Relaxed point defects in SiC (P63mc)

Each is one defect in a periodic cell, named by the atoms that it adds and removes. Nearby atoms may have rearranged, and its site needn't be the most stable one. Unless it was free, the lattice is the bulk crystal's, which may come from another functional.

Sb in place of one Si atom (C54SbSi53, charge +1), loosely relaxed in HSE06:
108
Lattice="9.2355 0 0 4.6177 7.9982 0 0 0 15.1058" pbc="T T T"
Si 1.558 2.676 0.045
Si 4.612 2.661 0.007
Si 7.666 2.679 0.046
Si 6.152 5.327 0.008
Si 9.231 5.329 0.01
Si 12.308 5.327 0.007
Si 4.615 7.962 0.046
Si 7.692 7.993 0.01
Si 10.771 7.994 0.009
C 3.082 1.772 0.641
C 6.148 1.773 0.641
C 9.232 1.774 0.606
C 4.615 4.441 0.626
C 10.773 4.449 0.642
C 7.693 4.45 0.643
C 6.162 7.102 0.643
C 9.234 7.108 0.63
C 12.306 7.102 0.642
Si 3.083 1.777 2.529
Si 6.154 1.778 2.529
Si 9.236 1.778 2.521
Si 4.619 4.444 2.521
Si 7.696 4.45 2.531
Si 10.776 4.448 2.53
Si 6.162 7.107 2.53
Si 9.237 7.11 2.524
Si 12.312 7.107 2.53
C 1.542 0.892 3.14
C 4.621 0.891 3.146
C 7.7 0.892 3.14
C 3.083 3.558 3.143
C 6.16 3.559 3.144
C 9.239 3.557 3.14
C 4.622 6.222 3.144
C 7.701 6.225 3.148
C 10.778 6.225 3.146
Si 1.546 0.894 5.03
Si 4.624 0.893 5.029
Si 7.702 0.894 5.029
Si 3.086 3.561 5.031
Si 6.162 3.561 5.032
Si 9.241 3.56 5.03
Si 4.624 6.224 5.032
Si 7.704 6.227 5.031
Si 10.78 6.227 5.03
C 0.009 0.007 5.649
C 3.091 0.007 5.647
C 6.164 0.007 5.647
C 1.549 2.675 5.648
C 7.705 2.674 5.648
C 9.245 5.343 5.648
C 4.627 2.673 5.654
C 3.087 5.34 5.655
C 6.167 5.341 5.655
Si 0.006 0 7.534
Si 3.09 0.001 7.53
Si 6.157 0.001 7.53
Si 1.548 2.673 7.534
Si 4.623 2.671 7.543
Si 7.698 2.673 7.534
Si 3.084 5.336 7.544
Si 6.162 5.337 7.544
Si 9.241 5.343 7.531
C 1.551 0.886 8.15
C 4.621 0.891 8.175
C 7.69 0.886 8.151
C 3.081 3.557 8.178
C 6.16 3.557 8.178
C 9.238 3.568 8.151
C 4.621 6.224 8.178
C 7.701 6.224 8.175
C 10.777 6.224 8.176
Si 1.568 0.87 10.013
Si 7.667 0.872 10.013
Si 9.234 3.588 10.014
Si 4.617 0.885 10.058
Si 3.08 3.556 10.06
Si 6.154 3.556 10.06
Si 4.618 6.217 10.06
Si 7.7 6.223 10.057
Si 10.772 6.222 10.059
C 9.232 1.774 10.526
C 3.072 1.774 10.694
C 6.157 1.775 10.694
C 4.615 4.441 10.697
C 7.695 4.44 10.693
C 10.769 4.438 10.694
C 6.154 7.109 10.693
C 9.233 7.108 10.696
C 12.313 7.11 10.693
Si 3.111 1.768 12.581
Si 6.109 1.772 12.581
Sb 9.224 1.768 12.575
Si 4.612 4.438 12.583
Si 7.675 4.477 12.58
Si 10.783 4.474 12.581
Si 6.178 7.07 12.58
Si 9.233 7.106 12.585
Si 12.286 7.067 12.58
C 4.606 2.66 13.213
C 6.147 5.323 13.214
C 9.227 5.323 13.213
C 12.306 5.321 13.213
C 7.686 7.992 13.213
C 10.773 7.995 13.212
C 1.644 2.726 13.261
C 7.566 2.737 13.26
C 4.615 7.843 13.26

Sb in place of one Si atom (C54SbSi53, atomic moments summing to 0.2 μB), loosely relaxed in HSE06:
108
Lattice="9.2355 0 0 4.6177 7.9982 0 0 0 15.1058" pbc="T T T"
Si 1.558 2.671 0.038
Si 4.612 2.656 -0.001
Si 7.666 2.674 0.037
Si 6.152 5.323 0
Si 9.231 5.325 0.003
Si 12.308 5.323 0
Si 4.614 7.958 0.038
Si 7.693 7.989 0.003
Si 10.769 7.99 0.002
C 3.082 1.769 0.647
C 6.147 1.77 0.646
C 9.231 1.771 0.611
C 4.614 4.437 0.63
C 7.693 4.446 0.646
C 10.772 4.445 0.646
C 6.161 7.099 0.646
C 9.233 7.105 0.636
C 12.304 7.099 0.646
Si 3.084 1.779 2.532
Si 6.153 1.779 2.532
Si 9.236 1.78 2.523
Si 4.618 4.446 2.523
Si 7.696 4.452 2.531
Si 10.777 4.451 2.531
Si 6.162 7.109 2.531
Si 9.237 7.113 2.527
Si 12.311 7.109 2.532
C 1.543 0.895 3.143
C 7.7 0.895 3.144
C 3.083 3.562 3.148
C 6.16 3.562 3.147
C 9.239 3.561 3.143
C 4.622 6.226 3.147
C 4.621 0.894 3.152
C 7.701 6.228 3.152
C 10.777 6.228 3.152
Si 1.545 0.902 5.036
Si 4.624 0.902 5.039
Si 7.703 0.902 5.037
Si 3.087 3.569 5.04
Si 6.162 3.569 5.039
Si 9.241 3.568 5.036
Si 4.624 6.232 5.039
Si 7.703 6.234 5.038
Si 10.782 6.235 5.039
C 3.09 0.015 5.647
C 6.165 0.016 5.649
C 1.549 2.683 5.648
C 9.245 5.351 5.647
C 0.01 0.015 5.651
C 4.628 2.682 5.657
C 7.705 2.683 5.65
C 3.088 5.349 5.657
C 6.167 5.349 5.657
Si 0.006 0.007 7.545
Si 3.092 0.008 7.537
Si 6.155 0.006 7.541
Si 1.549 2.68 7.541
Si 7.699 2.679 7.545
Si 9.243 5.351 7.537
Si 4.622 2.675 7.556
Si 3.083 5.341 7.556
Si 6.163 5.343 7.555
C 1.553 0.892 8.149
C 7.691 0.891 8.145
C 4.62 0.894 8.171
C 3.08 3.561 8.174
C 6.161 3.562 8.174
C 9.24 3.575 8.15
C 4.621 6.228 8.174
C 7.702 6.23 8.173
C 10.776 6.229 8.172
Si 1.567 0.865 10.018
Si 7.663 0.868 10.012
Si 9.231 3.584 10.02
Si 4.622 0.886 10.055
Si 3.085 3.555 10.058
Si 6.153 3.553 10.06
Si 4.617 6.214 10.059
Si 7.694 6.219 10.06
Si 10.778 6.223 10.056
C 9.231 1.769 10.508
C 3.074 1.769 10.687
C 6.157 1.771 10.691
C 4.615 4.436 10.694
C 7.694 4.434 10.686
C 10.771 4.433 10.686
C 6.153 7.102 10.688
C 9.233 7.102 10.69
C 12.315 7.104 10.691
Sb 9.23 1.763 12.549
Si 3.106 1.758 12.57
Si 6.111 1.765 12.571
Si 4.611 4.43 12.574
Si 7.678 4.469 12.566
Si 10.779 4.463 12.569
Si 6.179 7.065 12.569
Si 9.229 7.095 12.575
Si 12.287 7.062 12.572
C 4.605 2.649 13.21
C 3.068 5.311 13.211
C 6.146 5.313 13.213
C 9.228 5.314 13.214
C 7.687 7.984 13.214
C 10.769 7.985 13.212
C 1.647 2.717 13.262
C 7.567 2.726 13.259
C 4.614 7.835 13.263

P in place of one C atom (C53PSi54, charge +1), loosely relaxed in r2SCAN:
108
Lattice="9.2355 0 0 4.6177 7.9982 0 0 0 15.1058" pbc="T T T"
C 3.107 1.769 0.628
C 6.125 1.773 0.629
P 9.231 1.772 0.647
C 4.616 4.44 0.62
C 7.684 4.469 0.63
C 10.783 4.469 0.628
C 6.174 7.081 0.629
C 9.235 7.107 0.621
C 12.295 7.08 0.629
Si 3.086 1.781 2.528
Si 6.154 1.782 2.529
Si 4.62 4.443 2.516
Si 7.692 4.447 2.53
Si 10.782 4.446 2.529
Si 6.159 7.102 2.529
Si 9.238 7.11 2.515
Si 12.318 7.103 2.529
Si 9.238 1.778 2.782
C 4.623 0.888 3.143
C 3.083 3.557 3.143
C 6.161 3.558 3.144
C 4.623 6.221 3.143
C 7.703 6.225 3.145
C 10.778 6.225 3.143
C 1.568 0.876 3.193
C 7.677 0.877 3.192
C 9.239 3.586 3.193
Si 4.625 0.892 5.04
Si 3.087 3.56 5.039
Si 6.163 3.56 5.039
Si 4.625 6.225 5.039
Si 7.705 6.226 5.041
Si 10.781 6.227 5.04
Si 1.565 0.883 5.078
Si 7.686 0.883 5.077
Si 9.243 3.581 5.078
C 0.011 0.006 5.666
C 3.099 0.002 5.673
C 6.158 0.002 5.672
C 1.551 2.674 5.666
C 4.628 2.673 5.655
C 7.705 2.674 5.666
C 3.088 5.34 5.655
C 6.168 5.34 5.655
C 9.247 5.351 5.673
Si 4.624 2.67 7.549
Si 3.085 5.336 7.549
Si 6.164 5.336 7.549
Si 0.007 0.002 7.558
Si 3.09 0.001 7.559
Si 6.159 0.002 7.558
Si 1.548 2.672 7.558
Si 7.701 2.672 7.558
Si 9.242 5.341 7.558
C 1.544 0.891 8.18
C 4.622 0.892 8.179
C 7.7 0.891 8.18
C 3.085 3.558 8.178
C 6.159 3.558 8.178
C 9.24 3.557 8.181
C 4.622 6.22 8.177
C 7.7 6.222 8.179
C 10.78 6.222 8.179
Si 1.541 0.886 10.063
Si 4.618 0.885 10.055
Si 7.695 0.887 10.062
Si 3.081 3.554 10.059
Si 6.155 3.555 10.06
Si 9.236 3.555 10.063
Si 4.618 6.216 10.059
Si 7.699 6.221 10.055
Si 10.774 6.221 10.056
C 3.081 1.772 10.679
C 6.151 1.773 10.679
C 9.233 1.773 10.694
C 4.615 4.44 10.692
C 7.693 4.445 10.679
C 10.774 4.444 10.678
C 6.158 7.102 10.679
C 9.234 7.106 10.686
C 12.309 7.103 10.678
Si 3.086 1.765 12.551
Si 6.139 1.767 12.551
Si 9.23 1.771 12.578
Si 4.612 4.436 12.574
Si 7.689 4.451 12.55
Si 10.771 4.451 12.55
Si 6.163 7.095 12.55
Si 9.231 7.103 12.569
Si 12.298 7.094 12.55
C 1.553 2.67 13.165
C 4.609 2.655 13.202
C 7.666 2.672 13.165
C 6.15 5.324 13.201
C 9.227 5.321 13.195
C 12.304 5.324 13.202
C 4.611 7.962 13.165
C 7.686 7.99 13.195
C 10.77 7.991 13.195
Si 1.718 2.766 15.015
Si 7.507 2.77 15.016
Si 4.616 7.776 15.016
Si 4.613 2.655 15.097
Si 6.155 5.327 15.095
Si 9.231 5.333 15.085
Si 12.305 5.328 15.096
Si 7.698 7.99 15.085
Si 10.767 7.991 15.085

P in place of one C atom (C53PSi54, charge -1), loosely relaxed in r2SCAN:
108
Lattice="9.2355 0 0 4.6177 7.9982 0 0 0 15.1058" pbc="T T T"
Si 1.549 2.665 0.034
Si 4.612 2.656 -0.001
Si 7.676 2.667 0.032
Si 3.072 5.322 0.001
Si 6.153 5.322 0.003
Si 9.228 5.322 0
Si 4.614 7.969 0.032
Si 7.69 7.987 0
Si 10.769 7.989 -0.001
C 3.081 1.768 0.645
C 6.149 1.769 0.643
C 9.232 1.77 0.643
C 4.615 4.437 0.634
C 7.693 4.443 0.65
C 10.771 4.443 0.646
C 6.159 7.1 0.649
C 9.233 7.103 0.633
C 12.306 7.1 0.643
Si 3.084 1.779 2.527
Si 6.158 1.78 2.525
Si 9.24 1.781 2.533
Si 4.621 4.446 2.521
Si 7.701 4.45 2.531
Si 10.777 4.449 2.528
Si 6.163 7.112 2.53
Si 9.238 7.111 2.52
Si 12.316 7.11 2.526
C 4.624 0.894 3.143
C 7.702 0.895 3.147
C 3.085 3.561 3.147
C 6.163 3.562 3.146
C 4.624 6.227 3.147
C 10.781 6.227 3.145
C 1.547 0.895 3.153
C 9.242 3.561 3.154
C 7.703 6.228 3.151
Si 1.554 0.904 5.044
Si 4.628 0.904 5.028
Si 7.707 0.903 5.037
Si 3.092 3.57 5.038
Si 6.165 3.57 5.037
Si 9.248 3.571 5.045
Si 4.628 6.233 5.037
Si 7.71 6.236 5.036
Si 10.786 6.234 5.03
C 3.102 0.017 5.647
C 6.166 0.015 5.637
C 9.253 5.358 5.649
C 0.014 0.015 5.652
C 1.558 2.687 5.659
C 4.632 2.683 5.657
C 7.707 2.685 5.653
C 3.092 5.35 5.657
C 6.172 5.35 5.654
Si 0.011 0.007 7.547
Si 6.155 0.003 7.525
Si 7.703 2.68 7.548
Si 9.238 5.353 7.547
Si 7.712 7.995 7.544
Si 1.546 2.675 7.561
Si 4.63 2.677 7.559
Si 3.09 5.345 7.558
Si 6.169 5.345 7.551
C 1.559 0.885 8.133
C 7.682 0.884 8.14
C 9.239 3.576 8.133
C 4.628 0.895 8.167
C 3.087 3.562 8.179
C 6.165 3.563 8.185
C 4.625 6.23 8.186
C 7.697 6.223 8.16
C 10.783 6.231 8.166
Si 1.774 0.748 9.971
Si 7.502 0.77 9.99
Si 9.236 3.82 9.97
Si 7.724 6.229 10.048
Si 4.604 0.874 10.065
Si 3.077 3.546 10.071
Si 6.144 3.546 10.075
Si 4.61 6.204 10.076
Si 10.758 6.208 10.064
C 3.109 1.775 10.709
C 6.119 1.769 10.694
P 9.245 1.774 10.679
C 4.611 4.428 10.691
C 7.66 4.463 10.702
C 10.798 4.458 10.708
C 6.164 7.054 10.701
C 9.242 7.107 10.709
C 12.297 7.065 10.693
Si 3.077 1.763 12.587
Si 6.148 1.762 12.579
Si 4.612 4.429 12.574
Si 7.676 4.43 12.587
Si 10.773 4.435 12.588
Si 6.145 7.084 12.585
Si 9.233 7.098 12.581
Si 12.305 7.091 12.579
Si 9.223 1.757 12.82
C 4.609 2.648 13.217
C 3.069 5.315 13.219
C 6.146 5.314 13.224
C 9.22 5.311 13.214
C 7.681 7.978 13.214
C 10.767 7.982 13.217
C 1.547 2.659 13.26
C 7.665 2.661 13.258
C 4.608 7.952 13.258

P in place of one C atom (C113PSi114, atomic moments summing to 0.2 μB), relaxed in r2SCAN:
228
Lattice="10.7747 7.9982 0 -1.5392 13.3303 0 3.0785 0 15.1058" pbc="T T T"
Si 1.544 2.664 -0.001
Si 0.003 5.334 -0.001
Si 6.153 5.323 -0.001
Si 4.615 7.996 0.002
Si 7.694 7.971 0.035
Si 10.773 7.995 0.003
Si 6.134 10.674 0.036
Si 9.256 10.674 0.035
Si 4.613 13.333 -0.001
Si 7.695 13.328 0.004
Si 7.697 18.653 -0.001
C 0.008 1.772 0.642
C 1.539 4.441 0.627
C 4.614 4.439 0.628
C 0 7.11 0.627
C 3.077 7.107 0.626
C 6.148 7.099 0.639
C 9.239 7.099 0.639
C 1.535 9.772 0.627
C 4.607 9.771 0.639
C 7.695 9.772 0.633
C -0.002 12.438 0.626
C 3.076 12.439 0.627
C 6.153 12.448 0.64
C 9.238 12.448 0.64
C 1.54 15.103 0.629
C 4.617 15.108 0.628
C 7.694 15.105 0.627
C 6.155 17.769 0.627
C 9.236 17.768 0.629
Si 1.539 4.44 2.514
Si 4.616 4.438 2.515
Si -0.001 7.107 2.514
Si 3.077 7.105 2.514
Si 6.151 7.101 2.523
Si 9.236 7.101 2.523
Si 1.537 9.771 2.513
Si 4.611 9.77 2.523
Si 7.694 9.771 2.529
Si 10.778 9.77 2.526
Si 0 12.436 2.514
Si 3.077 12.438 2.513
Si 6.155 12.443 2.524
Si 9.235 12.444 2.523
Si 1.539 15.103 2.516
Si 4.617 15.104 2.514
Si 7.695 15.105 2.515
Si 6.155 17.767 2.513
Si 9.234 17.769 2.515
C 1.541 0.882 3.144
C 3.077 3.55 3.141
C 1.54 6.218 3.138
C 4.614 6.214 3.143
C 7.694 6.212 3.14
C -0.001 8.884 3.14
C 3.074 8.881 3.142
C 6.151 8.882 3.142
C 9.236 8.881 3.145
C 1.539 11.547 3.137
C 4.616 11.55 3.143
C 7.696 11.552 3.145
C 10.775 11.551 3.143
C 3.08 14.215 3.138
C 6.157 14.218 3.144
C 9.234 14.22 3.142
C 4.616 16.88 3.14
C 7.694 16.881 3.14
C 9.237 19.545 3.144
Si 1.541 0.881 5.028
Si 3.078 3.548 5.027
Si 1.538 6.22 5.022
Si 4.613 6.211 5.029
Si 7.689 6.208 5.025
Si 3.075 8.879 5.028
Si 6.15 8.879 5.027
Si 9.23 8.879 5.03
Si 1.541 11.542 5.022
Si 4.617 11.546 5.029
Si 7.693 11.546 5.032
Si 10.773 11.549 5.028
Si 3.082 14.211 5.023
Si 6.157 14.215 5.03
Si 9.231 14.22 5.025
Si 4.615 16.875 5.028
Si 7.692 16.881 5.028
Si 10.771 16.881 5.027
Si 9.233 19.543 5.029
C 7.685 7.984 5.64
C 1.546 13.317 5.638
C 10.772 13.334 5.638
C 1.538 2.659 5.652
C 4.615 2.656 5.652
C 3.073 5.324 5.653
C 6.151 5.321 5.652
C 1.535 7.994 5.651
C 4.612 7.988 5.651
C 10.773 7.99 5.652
C 0 10.66 5.652
C 3.079 10.655 5.65
C 6.155 10.655 5.655
C 9.234 10.658 5.654
C 4.62 13.323 5.653
C 7.697 13.325 5.654
C 6.155 15.99 5.655
C 9.232 15.995 5.652
C 7.692 18.657 5.653
Si 1.548 2.666 7.539
Si 4.621 2.656 7.545
Si 3.075 5.332 7.546
Si 6.15 5.319 7.546
Si 1.539 8.003 7.543
Si 4.61 7.991 7.544
Si 7.669 7.979 7.521
Si 10.773 7.985 7.541
Si 3.086 10.653 7.542
Si 6.154 10.655 7.547
Si 9.226 10.664 7.541
Si 1.567 13.311 7.52
Si 4.628 13.326 7.546
Si 7.698 13.333 7.548
Si 10.774 13.36 7.519
Si 6.156 15.992 7.548
Si 9.232 16.003 7.544
Si 7.691 18.656 7.545
Si 10.779 18.656 7.544
C 1.564 0.869 8.133
C 9.209 8.868 8.135
C 10.774 11.581 8.137
C 6.154 3.546 8.181
C 3.081 3.552 8.178
C 1.54 6.228 8.174
C 4.615 6.214 8.178
C 7.687 6.21 8.175
C 3.078 8.882 8.178
C 6.147 8.878 8.175
C 1.548 11.542 8.175
C 4.62 11.548 8.179
C 7.694 11.551 8.18
C 3.088 14.21 8.174
C 6.161 14.216 8.179
C 9.233 14.228 8.174
C 7.692 16.885 8.18
C 10.773 16.885 8.178
C 9.235 19.544 8.177
Si 9.019 8.758 9.979
Si 12.531 8.757 9.978
Si 10.775 11.802 9.984
Si 6.154 3.544 10.068
Si 3.09 3.56 10.063
Si 4.614 6.214 10.066
Si 7.668 6.188 10.065
Si 1.555 6.258 10.062
Si 3.079 8.884 10.064
Si 6.116 8.877 10.063
Si 1.566 11.52 10.065
Si 4.625 11.553 10.069
Si 7.687 11.563 10.065
Si 3.12 14.205 10.061
Si 6.168 14.219 10.064
Si 9.222 14.256 10.062
Si 7.689 16.892 10.068
Si 10.774 16.889 10.064
Si 9.238 19.539 10.061
C 3.134 1.777 10.696
C 4.621 4.439 10.694
C 7.684 4.429 10.694
C 3.089 7.12 10.694
C 6.149 7.103 10.693
C 9.211 7.058 10.696
C 1.545 9.758 10.693
C 4.603 9.778 10.693
C 7.642 9.778 10.696
P 10.776 9.775 10.7
C 3.088 12.433 10.694
C 6.159 12.446 10.695
C 9.209 12.488 10.697
C 12.345 12.487 10.697
C 4.634 15.101 10.695
C 7.692 15.125 10.694
C 10.775 15.116 10.693
C 9.234 17.772 10.694
C 10.802 20.39 10.696
Si 3.093 1.774 12.591
Si 4.619 4.442 12.581
Si 7.693 4.44 12.581
Si 3.082 7.113 12.58
Si 6.153 7.107 12.58
Si 9.226 7.099 12.59
Si 1.543 9.772 12.58
Si 4.615 9.777 12.581
Si 7.684 9.773 12.591
Si 3.084 12.437 12.581
Si 6.158 12.441 12.582
Si 9.233 12.455 12.59
Si 12.318 12.454 12.591
Si 4.623 15.107 12.582
Si 7.696 15.115 12.581
Si 10.776 15.112 12.582
Si 9.235 17.774 12.581
Si 10.786 20.427 12.589
Si 10.776 9.777 12.852
C 4.624 2.666 13.212
C 3.083 5.337 13.211
C 6.157 5.333 13.208
C 9.233 5.328 13.211
C 4.619 8 13.207
C 7.695 7.998 13.211
C 3.078 10.663 13.209
C 6.153 10.665 13.211
C 1.541 13.329 13.212
C 4.619 13.331 13.208
C 7.694 13.337 13.21
C 10.775 13.333 13.213
C 6.157 15.997 13.21
C 9.237 15.997 13.207
C 12.316 15.996 13.208
C 10.777 18.656 13.211
C 10.776 7.966 13.251
C 9.208 10.681 13.253
C 12.344 10.681 13.253
Si 6.156 5.33 15.101
Si 4.617 7.997 15.1
Si 3.076 10.661 15.101
Si 6.149 10.663 15.104
Si 4.616 13.327 15.101
Si 6.155 15.994 15.102
Si 9.234 15.993 15.1
Si 12.313 15.993 15.101

P in place of one C atom (C53PSi54, charge +1), loosely relaxed in HSE06:
108
Lattice="9.2355 0 0 4.6177 7.9982 0 0 0 15.1058" pbc="T T T"
Si 1.558 2.673 0.038
Si 4.615 2.661 0.002
Si 7.671 2.674 0.038
Si 3.076 5.326 0.002
Si 6.153 5.326 0.002
Si 9.232 5.327 0.005
Si 4.615 7.967 0.038
Si 7.693 7.992 0.005
Si 10.771 7.993 0.004
C 3.085 1.771 0.637
C 6.149 1.771 0.636
C 9.234 1.774 0.621
C 4.617 4.44 0.626
C 7.694 4.448 0.637
C 10.774 4.448 0.637
C 6.162 7.101 0.637
C 9.235 7.107 0.624
C 12.307 7.101 0.636
Si 3.084 1.776 2.52
Si 6.157 1.777 2.52
Si 9.238 1.777 2.518
Si 4.62 4.443 2.516
Si 7.699 4.447 2.521
Si 10.777 4.447 2.521
Si 6.162 7.108 2.521
Si 9.238 7.11 2.513
Si 12.314 7.108 2.52
C 1.544 0.891 3.138
C 4.623 0.89 3.137
C 7.701 0.891 3.138
C 3.084 3.557 3.139
C 6.162 3.557 3.139
C 9.241 3.556 3.138
C 4.623 6.223 3.139
C 7.702 6.224 3.138
C 10.779 6.224 3.137
Si 1.547 0.894 5.022
Si 4.626 0.895 5.013
Si 7.705 0.893 5.022
Si 3.088 3.56 5.023
Si 6.164 3.56 5.024
Si 9.243 3.559 5.022
Si 4.626 6.224 5.024
Si 7.703 6.225 5.014
Si 10.784 6.225 5.014
C 0.011 0.007 5.648
C 3.095 0.004 5.631
C 6.163 0.005 5.631
C 1.551 2.674 5.647
C 4.629 2.673 5.649
C 7.706 2.673 5.647
C 3.089 5.34 5.649
C 6.169 5.34 5.649
C 9.247 5.346 5.631
Si 1.555 2.675 7.531
Si 4.625 2.67 7.536
Si 7.694 2.675 7.53
Si 3.085 5.336 7.536
Si 6.164 5.336 7.536
Si 9.243 5.355 7.504
Si 4.625 7.991 7.531
Si 7.72 7.993 7.504
Si 10.766 7.993 7.504
C 1.565 0.877 8.134
C 7.681 0.878 8.133
C 9.239 3.582 8.134
C 4.623 0.888 8.168
C 3.084 3.557 8.175
C 6.161 3.557 8.175
C 4.622 6.221 8.174
C 7.704 6.224 8.169
C 10.777 6.224 8.169
Si 1.729 0.775 9.979
Si 7.512 0.78 9.978
Si 9.234 3.774 9.979
Si 4.62 0.888 10.059
Si 3.085 3.556 10.057
Si 6.15 3.557 10.056
Si 4.619 6.211 10.056
Si 7.699 6.22 10.058
Si 10.776 6.22 10.059
C 3.109 1.774 10.694
C 6.124 1.777 10.693
P 9.236 1.776 10.718
C 4.615 4.439 10.695
C 7.675 4.466 10.695
C 10.79 4.467 10.694
C 6.168 7.076 10.695
C 9.234 7.106 10.69
C 12.301 7.076 10.693
Si 3.08 1.766 12.595
Si 6.147 1.768 12.594
Si 4.613 4.437 12.587
Si 7.693 4.445 12.595
Si 10.769 4.445 12.595
Si 6.16 7.1 12.596
Si 9.232 7.103 12.587
Si 12.303 7.1 12.594
Si 9.231 1.77 12.87
C 4.61 2.657 13.208
C 6.149 5.323 13.209
C 9.228 5.324 13.211
C 12.307 5.323 13.209
C 7.69 7.988 13.21
C 10.768 7.99 13.209
C 1.559 2.673 13.254
C 7.662 2.674 13.254
C 4.61 7.957 13.255

P in place of one C atom (C53PSi54, atomic moments summing to 0.2 μB), loosely relaxed in HSE06:
108
Lattice="9.2355 0 0 4.6177 7.9982 0 0 0 15.1058" pbc="T T T"
Si 1.553 2.668 0.028
Si 7.673 2.669 0.027
Si 4.614 7.968 0.027
C 3.082 1.768 0.633
C 6.149 1.769 0.632
C 9.233 1.771 0.626
C 4.615 4.437 0.623
C 7.693 4.444 0.636
C 10.772 4.444 0.634
C 6.16 7.099 0.635
C 9.234 7.103 0.621
C 12.306 7.1 0.632
Si 3.083 1.776 2.516
Si 6.156 1.777 2.516
Si 9.239 1.778 2.52
Si 4.62 4.444 2.511
Si 7.699 4.447 2.519
Si 10.777 4.447 2.517
Si 6.162 7.108 2.518
Si 9.238 7.11 2.51
Si 12.314 7.108 2.516
C 1.546 0.892 3.139
C 4.623 0.891 3.134
C 7.701 0.892 3.135
C 3.084 3.558 3.136
C 6.161 3.558 3.136
C 9.241 3.558 3.139
C 4.623 6.223 3.136
C 7.702 6.225 3.136
C 10.78 6.225 3.134
Si 1.55 0.897 5.027
Si 4.627 0.898 5.015
Si 7.706 0.897 5.023
Si 3.089 3.564 5.024
Si 6.165 3.564 5.024
Si 9.245 3.564 5.027
Si 4.627 6.227 5.024
Si 7.707 6.229 5.018
Si 10.785 6.229 5.016
C 0.012 0.01 5.643
C 3.098 0.009 5.631
C 6.164 0.009 5.627
C 1.554 2.679 5.646
C 4.63 2.676 5.646
C 7.707 2.678 5.643
C 3.09 5.344 5.646
C 6.17 5.344 5.644
C 9.25 5.351 5.632
Si 1.549 2.674 7.54
Si 4.627 2.673 7.541
Si 7.699 2.677 7.532
Si 3.087 5.339 7.541
Si 6.167 5.339 7.537
Si 9.24 5.353 7.517
Si 4.627 7.997 7.532
Si 7.716 7.993 7.516
Si 10.768 7.996 7.508
C 1.563 0.879 8.125
C 7.681 0.88 8.128
C 9.238 3.579 8.125
C 4.625 0.891 8.161
C 3.085 3.558 8.169
C 6.162 3.558 8.172
C 4.623 6.224 8.172
C 7.7 6.222 8.157
C 10.781 6.226 8.161
Si 1.751 0.761 9.967
Si 7.503 0.772 9.976
Si 9.235 3.797 9.967
Si 7.711 6.225 10.046
Si 4.611 0.88 10.056
Si 3.08 3.55 10.056
Si 6.146 3.551 10.059
Si 4.614 6.206 10.059
Si 10.767 6.213 10.055
C 3.108 1.773 10.694
C 6.121 1.773 10.686
P 9.24 1.77 10.687
C 4.613 4.432 10.686
C 7.667 4.464 10.691
C 10.793 4.461 10.694
C 6.164 7.064 10.691
C 9.238 7.105 10.692
C 12.299 7.07 10.686
Si 3.078 1.763 12.582
Si 6.146 1.764 12.578
Si 4.612 4.432 12.573
Si 7.685 4.437 12.583
Si 10.77 4.439 12.583
Si 6.152 7.091 12.582
Si 9.231 7.1 12.575
Si 12.303 7.095 12.578
Si 9.226 1.764 12.839
C 1.553 2.665 13.249
C 4.608 2.652 13.206
C 7.662 2.667 13.249
C 6.148 5.318 13.209
C 9.224 5.317 13.205
C 12.305 5.318 13.207
C 4.609 7.954 13.249
C 7.685 7.982 13.206
C 10.766 7.985 13.205
Si 4.613 2.658 15.099
Si 3.074 5.323 15.1
Si 6.152 5.323 15.101
Si 9.229 5.323 15.101
Si 7.691 7.989 15.101
Si 10.77 7.99 15.1
